Relaxed structures from a DFT study of these cases:
- a 2-atom Ta cluster on graphene
- a single Ta adatom on graphene
- a 3-atom Ta cluster on graphene
- a 4-atom Ta cluster on graphene
- a 5-atom Ta cluster on graphene
- a 6-atom Ta cluster on graphene

They can include metastable forms and reference structures, such as a clean host or a free molecule. Learned potentials proposed many of the starting structures, and made any amorphous part.

A slab (C50Ta6, net moment 1 μB), relaxed in r2SCAN+rVV10:
56
Lattice="12.2745 0 0 6.1372 10.63 0 0 0 18.5" pbc="T T F"
C 7.38 0.009 1.677
C 6.135 0.724 1.672
C 12.265 8.486 1.728
C 11.036 9.195 1.741
C 4.904 0.007 1.772
C 8.604 0.718 1.842
C 6.141 2.141 1.848
C 13.51 9.208 1.766
C 3.67 0.711 1.94
C 8.601 2.142 1.897
C 7.373 2.847 1.903
C 12.272 7.074 1.909
C 9.806 8.496 1.902
C 14.737 8.499 1.941
C 2.448 0 2.018
C 9.821 0.006 2.026
C 4.914 2.837 2.03
C 9.821 2.838 2.006
C 7.367 4.255 2.012
C 9.821 4.255 2.041
C 8.593 4.961 2.042
C 11.047 6.372 1.998
C 13.508 6.37 1.994
C 9.812 7.082 1.992
C 14.732 7.077 2.013
C 8.582 9.21 1.991
C 12.273 0.002 2.126
C 1.225 0.708 2.103
C 11.05 0.714 2.101
C 1.228 2.127 2.12
C 3.679 2.125 2.054
C 11.05 2.13 2.071
C 2.451 2.835 2.125
C 12.274 2.835 2.107
C 2.457 4.252 2.123
C 4.914 4.256 2.101
C 12.275 4.251 2.084
C 3.683 4.959 2.123
C 6.137 4.961 2.073
C 11.047 4.955 2.059
C 13.502 4.959 2.079
C 3.683 6.377 2.1
C 6.137 6.378 2.106
C 8.588 6.376 2.054
C 4.911 7.085 2.12
C 7.362 7.085 2.081
C 4.915 8.501 2.129
C 7.364 8.504 2.077
C 6.133 9.211 2.124
C 15.956 9.209 2.061
Ta 5.469 0.838 3.949
Ta 13.985 10.107 3.954
Ta 11.677 8.799 4.077
Ta 6.671 0.19 6.155
Ta 13.076 8.372 6.195
Ta 10.556 9.817 6.163

A slab (C50Ta6, net moment 1.8 μB), relaxed in r2SCAN+rVV10:
56
Lattice="12.2745 0 0 6.1372 10.63 0 0 0 18.5" pbc="T T F"
C 2.456 0.02 1.717
C 12.265 0.01 1.746
C 1.234 0.74 1.723
C 7.359 8.472 1.723
C 6.136 9.193 1.716
C 8.601 9.202 1.746
C 11.044 0.728 1.808
C 9.823 8.485 1.809
C 11.043 2.149 1.939
C 13.502 2.153 1.869
C 12.273 2.858 1.945
C 8.593 6.355 1.946
C 7.364 7.06 1.87
C 9.824 7.064 1.94
C 3.683 0.72 2.017
C 3.683 2.15 2.017
C 9.815 2.845 2.045
C 2.461 2.854 1.968
C 12.276 4.262 2.037
C 14.729 4.263 2.033
C 6.138 4.95 2.033
C 8.59 4.95 2.038
C 6.132 6.359 1.968
C 11.052 6.368 2.046
C 4.91 7.063 2.016
C 4.909 8.493 2.015
C 4.926 0 2.054
C 9.827 0.006 2.101
C 6.158 0.719 2.131
C 8.583 0.723 2.138
C 6.141 2.133 2.112
C 8.586 2.13 2.093
C 4.91 2.844 2.071
C 7.363 2.836 2.1
C 4.91 4.25 2.056
C 7.362 4.248 2.056
C 9.819 4.249 2.053
C 3.683 4.963 2.056
C 11.048 4.963 2.053
C 13.504 4.965 2.056
C 3.683 6.369 2.07
C 13.503 6.376 2.1
C 12.28 7.083 2.093
C 14.726 7.079 2.112
C 12.284 8.489 2.139
C 14.709 8.493 2.131
C 11.039 9.206 2.103
C 15.941 9.212 2.052
C 7.371 0.012 2.169
C 13.496 9.2 2.169
Ta 2.272 0.334 3.926
Ta 6.318 8.879 3.925
Ta 11.711 0.704 3.951
Ta 9.153 8.51 3.951
Ta 16.162 9.51 4.257
Ta 10.841 10.334 4.259

A slab (C50Ta6, net moment 1.8 μB), relaxed in r2SCAN+rVV10:
56
Lattice="12.2745 0 0 6.1372 10.63 0 0 0 18.5" pbc="T T F"
C 3.678 2.112 1.741
C 2.425 2.824 1.725
C 4.927 2.844 1.718
C 14.712 4.244 1.718
C 4.94 4.263 1.725
C 3.687 4.975 1.741
C 3.668 0.696 1.799
C 3.697 6.391 1.799
C 1.208 0.696 1.945
C 13.478 2.113 1.871
C 6.161 4.974 1.871
C 6.157 6.39 1.945
C 4.927 7.102 1.935
C 8.575 10.615 1.935
C 6.145 0.695 2.05
C 6.147 2.131 2.014
C 11.038 2.121 2.04
C 7.385 2.846 2.022
C 12.255 2.83 1.974
C 12.254 4.24 2.022
C 7.384 4.256 1.974
C 8.601 4.966 2.04
C 13.492 4.956 2.014
C 7.375 7.09 2.04
C 4.916 8.514 2.044
C 8.586 9.203 2.044
C 18.402 10.627 2.04
C 4.901 0.002 2.09
C 9.82 0.002 2.104
C 8.6 0.71 2.116
C 11.043 0.709 2.061
C 8.6 2.131 2.077
C 9.818 2.834 2.064
C 9.822 4.253 2.064
C 11.039 4.956 2.077
C 8.597 6.378 2.061
C 11.039 6.377 2.116
C 13.494 6.392 2.05
C 9.819 7.085 2.104
C 12.255 7.099 2.13
C 14.738 7.085 2.09
C 7.367 8.504 2.053
C 9.819 8.497 2.091
C 14.737 8.52 2.132
C 6.134 9.212 2.054
C 11.039 9.197 2.132
C 15.957 9.22 2.091
C 13.521 10.618 2.129
C 12.261 8.503 2.165
C 13.515 9.213 2.165
Ta 3.336 1.29 3.939
Ta 5.108 3.144 3.93
Ta 14.531 3.943 3.93
Ta 4.029 5.796 3.94
Ta 5.757 0.717 4.255
Ta 13.882 6.369 4.256

A slab (C50Ta6), relaxed in r2SCAN+rVV10:
56
Lattice="12.2745 0 0 6.1372 10.63 0 0 0 18.5" pbc="T T F"
C 7.362 0.024 1.925
C 13.504 4.937 1.926
C 11.025 6.368 1.917
C 13.508 6.364 1.895
C 12.259 7.085 1.889
C 14.746 7.077 1.875
C 12.258 8.514 1.873
C 14.745 8.506 1.891
C 13.496 9.227 1.896
C 15.979 9.223 1.919
C 0.004 0.003 2.042
C 2.454 0.001 2.044
C 4.904 0.012 2.007
C 9.83 0.008 2.002
C 3.678 0.712 2.042
C 6.13 0.725 1.98
C 8.594 0.721 2.005
C 1.227 2.122 2.046
C 3.683 2.127 2.042
C 6.135 2.131 2.024
C 2.457 2.83 2.025
C 4.909 2.834 2.042
C 7.365 2.839 2.046
C 2.462 4.236 1.982
C 4.914 4.249 2.042
C 12.273 4.24 2.005
C 3.688 4.949 2.008
C 6.138 4.96 2.044
C 8.588 4.958 2.041
C 11.036 4.953 2.001
C 3.695 6.371 1.968
C 6.142 6.376 2.037
C 8.587 6.377 2.016
C 4.923 7.088 2.002
C 7.365 7.088 2.033
C 9.802 7.085 1.972
C 4.927 8.506 1.974
C 7.364 8.503 2.033
C 9.806 8.503 2
C 6.143 9.213 2.017
C 8.588 9.214 2.036
C 11.034 9.22 1.965
C 1.228 0.708 2.052
C 11.059 0.715 2.056
C 8.591 2.139 2.058
C 11.051 2.124 2.071
C 9.816 2.836 2.07
C 12.275 2.821 2.058
C 9.807 4.245 2.054
C 7.364 4.252 2.052
Ta 12.425 5.955 3.962
Ta 14.577 9.637 3.963
Ta 14.749 7.064 4.279
Ta 12.251 8.529 4.273
Ta 12.905 6.786 6.348
Ta 14.089 8.81 6.348

A slab (C50Ta6, net moment 0.1 μB), relaxed in r2SCAN+rVV10:
56
Lattice="12.2745 0 0 6.1372 10.63 0 0 0 18.5" pbc="T T F"
C 11.048 4.936 1.523
C 11.046 6.403 1.523
C 9.811 4.242 1.699
C 12.282 4.238 1.681
C 8.566 4.959 1.692
C 13.528 4.954 1.687
C 8.567 6.385 1.695
C 13.528 6.38 1.685
C 9.812 7.1 1.687
C 12.283 7.097 1.695
C 8.582 2.117 2.049
C 9.814 2.832 1.959
C 12.28 2.834 1.963
C 2.46 4.244 1.988
C 7.357 4.244 1.987
C 7.36 7.095 1.993
C 14.737 7.095 1.983
C 9.814 8.505 1.966
C 12.28 8.506 1.957
C 13.512 9.222 2.047
C 1.229 0.713 2.133
C 8.591 0.714 2.121
C 1.238 2.118 2.058
C 6.135 2.12 2.147
C 11.046 2.134 2.054
C 2.457 2.824 2.069
C 7.362 2.826 2.064
C 4.909 4.25 2.15
C 3.685 4.959 2.095
C 6.133 4.959 2.097
C 3.686 6.38 2.095
C 6.134 6.38 2.097
C 4.911 7.089 2.15
C 7.363 8.514 2.072
C 14.732 8.513 2.061
C 8.582 9.22 2.061
C 11.048 9.205 2.055
C 15.959 9.218 2.146
C 8.591 10.626 2.133
C 13.503 10.625 2.121
C 9.822 0.006 2.155
C 12.272 0.006 2.161
C 3.685 0.703 2.161
C 6.135 0.703 2.155
C 11.047 0.711 2.161
C 3.683 2.119 2.15
C 4.91 2.829 2.155
C 17.184 8.51 2.155
C 6.136 9.219 2.152
C 11.047 10.628 2.161
Ta 11.07 4.302 3.807
Ta 11.035 7.033 3.809
Ta 8.699 5.622 3.897
Ta 13.408 5.714 3.888
Ta 9.876 5.657 6.014
Ta 12.239 5.675 6.009

A slab (C50Ta6, net moment 1.2 μB), relaxed in PBEsol:
56
Lattice="12.294 0 0 6.147 10.6469 0 0 0 18.5294" pbc="T T F"
C 2.459 0.018 1.732
C 12.285 0.011 1.746
C 1.235 0.742 1.744
C 7.371 8.486 1.744
C 6.147 9.21 1.73
C 11.062 0.728 1.804
C 9.838 8.499 1.808
C 8.616 9.217 1.75
C 11.062 2.153 1.939
C 13.525 2.159 1.882
C 7.375 7.069 1.883
C 9.838 7.074 1.942
C 4.934 0 2.038
C 3.69 0.719 2.033
C 3.688 2.152 2.031
C 9.83 2.848 2.043
C 2.464 2.858 1.981
C 12.294 2.862 1.951
C 12.297 4.271 2.041
C 14.753 4.271 2.04
C 6.147 4.957 2.039
C 8.604 4.957 2.041
C 6.142 6.369 1.98
C 8.606 6.365 1.953
C 11.07 6.379 2.046
C 4.918 7.075 2.029
C 4.916 8.508 2.03
C 15.965 9.227 2.032
C 9.841 0.005 2.088
C 6.167 0.72 2.129
C 8.595 0.723 2.131
C 6.15 2.137 2.115
C 8.599 2.133 2.09
C 4.917 2.847 2.079
C 7.375 2.84 2.101
C 4.918 4.256 2.063
C 7.374 4.255 2.059
C 9.834 4.256 2.052
C 3.688 4.971 2.062
C 11.066 4.971 2.053
C 13.526 4.973 2.06
C 3.689 6.38 2.077
C 13.525 6.387 2.102
C 12.301 7.095 2.092
C 14.75 7.091 2.115
C 12.305 8.504 2.135
C 14.733 8.507 2.127
C 11.059 9.222 2.094
C 7.383 0.011 2.162
C 13.517 9.216 2.163
Ta 2.273 0.287 3.921
Ta 11.729 0.721 3.922
Ta 9.175 8.507 3.926
Ta 6.331 8.938 3.92
Ta 16.171 9.549 4.216
Ta 10.876 10.329 4.221

A slab (C50Ta6), relaxed in rev-vdW-DF2:
56
Lattice="12.3195 0 0 6.1598 10.669 0 0 0 18.5679" pbc="T T F"
C 2.461 0.015 1.837
C 12.312 0.014 1.827
C 1.234 0.744 1.814
C 7.389 8.503 1.814
C 6.162 9.232 1.838
C 8.631 9.234 1.827
C 11.085 0.729 1.866
C 11.084 2.159 1.926
C 13.553 2.167 1.866
C 12.32 2.871 1.913
C 8.623 6.375 1.912
C 7.39 7.079 1.867
C 9.86 7.088 1.922
C 9.858 8.518 1.862
C 3.697 0.727 2.05
C 3.693 2.153 2.035
C 2.467 2.866 1.959
C 9.85 2.854 2.009
C 4.928 4.263 2.048
C 7.389 4.261 2.022
C 9.854 4.264 2
C 12.322 4.283 1.988
C 14.783 4.281 2.01
C 3.696 4.983 2.048
C 6.16 4.966 2.012
C 8.621 4.964 1.99
C 11.089 4.982 1.998
C 13.554 4.986 2.02
C 6.157 6.38 1.96
C 11.093 6.393 2.005
C 4.93 7.094 2.037
C 4.927 8.52 2.05
C 4.937 0.001 2.106
C 9.854 0.004 2.109
C 8.61 0.723 2.132
C 6.161 2.139 2.119
C 8.616 2.136 2.072
C 7.39 2.844 2.081
C 4.926 2.853 2.078
C 3.697 6.393 2.078
C 13.554 6.403 2.078
C 12.327 7.11 2.069
C 14.782 7.107 2.117
C 12.333 8.523 2.13
C 11.089 9.242 2.109
C 16.006 9.246 2.104
C 7.394 0.011 2.176
C 6.175 0.722 2.153
C 14.768 8.525 2.151
C 13.549 9.235 2.175
Ta 11.822 0.796 4.011
Ta 9.12 8.443 4.006
Ta 2.354 0.211 4.065
Ta 6.266 9.024 4.065
Ta 16.152 9.761 4.334
Ta 10.951 10.151 4.332

A slab (C50Ta6), relaxed in PBEsol:
56
Lattice="12.294 0 0 6.147 10.6469 0 0 0 18.5294" pbc="T T F"
C 7.374 0.025 1.923
C 13.526 4.944 1.923
C 11.042 6.378 1.92
C 13.53 6.374 1.882
C 12.278 7.097 1.881
C 14.77 7.088 1.86
C 12.277 8.527 1.858
C 14.769 8.519 1.882
C 13.517 9.242 1.883
C 16.005 9.238 1.921
C 0.004 0.003 2.05
C 2.458 0.001 2.049
C 4.912 0.012 2.01
C 9.846 0.007 2.011
C 3.684 0.713 2.045
C 6.139 0.727 1.981
C 8.607 0.722 2.01
C 3.689 2.13 2.044
C 6.145 2.135 2.026
C 2.461 2.834 2.026
C 4.917 2.838 2.043
C 2.467 4.242 1.981
C 12.293 4.247 2.01
C 4.922 4.255 2.046
C 3.694 4.957 2.01
C 6.148 4.968 2.049
C 8.601 4.965 2.049
C 11.054 4.961 2.011
C 3.701 6.381 1.969
C 6.152 6.386 2.044
C 8.6 6.387 2.023
C 4.931 7.1 2.009
C 7.377 7.099 2.041
C 9.816 7.096 1.978
C 4.936 8.519 1.979
C 7.376 8.516 2.041
C 9.822 8.516 2.008
C 6.153 9.228 2.024
C 8.601 9.229 2.044
C 11.052 9.235 1.968
C 1.23 0.71 2.058
C 11.078 0.717 2.067
C 1.229 2.125 2.051
C 8.605 2.143 2.067
C 11.068 2.128 2.081
C 7.377 2.844 2.051
C 9.832 2.841 2.081
C 12.295 2.825 2.067
C 7.376 4.259 2.057
C 9.822 4.252 2.066
Ta 12.452 5.957 3.913
Ta 14.594 9.659 3.914
Ta 14.778 7.081 4.234
Ta 12.266 8.536 4.231
Ta 12.931 6.79 6.285
Ta 14.111 8.828 6.285

A slab (C50Ta6), relaxed in rev-vdW-DF2:
56
Lattice="12.3195 0 0 6.1598 10.669 0 0 0 18.5679" pbc="T T F"
C 7.39 0.023 1.922
C 13.554 4.956 1.923
C 11.066 6.392 1.92
C 13.556 6.388 1.879
C 12.306 7.11 1.878
C 14.8 7.104 1.878
C 12.303 8.544 1.877
C 14.797 8.538 1.879
C 13.547 9.26 1.879
C 16.036 9.256 1.921
C 4.923 0.011 2.025
C 9.866 0.008 1.998
C 6.152 0.726 1.989
C 8.626 0.724 1.997
C 6.157 2.138 2.034
C 2.466 2.841 2.034
C 2.471 4.253 1.989
C 12.318 4.255 1.998
C 3.701 4.967 2.026
C 8.62 4.976 2.05
C 11.078 4.971 1.998
C 3.706 6.396 1.987
C 8.619 6.401 2.032
C 4.94 7.114 2.024
C 9.839 7.111 1.987
C 4.945 8.537 1.988
C 9.843 8.534 2.023
C 6.165 9.247 2.032
C 11.077 9.252 1.986
C 0.004 0.003 2.05
C 2.463 0.001 2.063
C 1.233 0.711 2.063
C 3.692 0.714 2.06
C 11.1 0.718 2.055
C 1.231 2.13 2.051
C 3.696 2.135 2.057
C 8.623 2.147 2.055
C 11.091 2.132 2.066
C 4.927 2.844 2.057
C 7.392 2.849 2.051
C 9.852 2.847 2.066
C 12.32 2.832 2.055
C 4.931 4.265 2.06
C 7.391 4.268 2.063
C 9.844 4.261 2.054
C 6.161 4.978 2.063
C 6.164 6.4 2.059
C 7.392 7.114 2.055
C 7.391 8.534 2.055
C 8.62 9.248 2.059
Ta 12.486 5.984 3.956
Ta 14.615 9.665 3.956
Ta 14.825 7.087 4.322
Ta 12.276 8.562 4.32
Ta 12.955 6.798 6.363
Ta 14.143 8.852 6.363
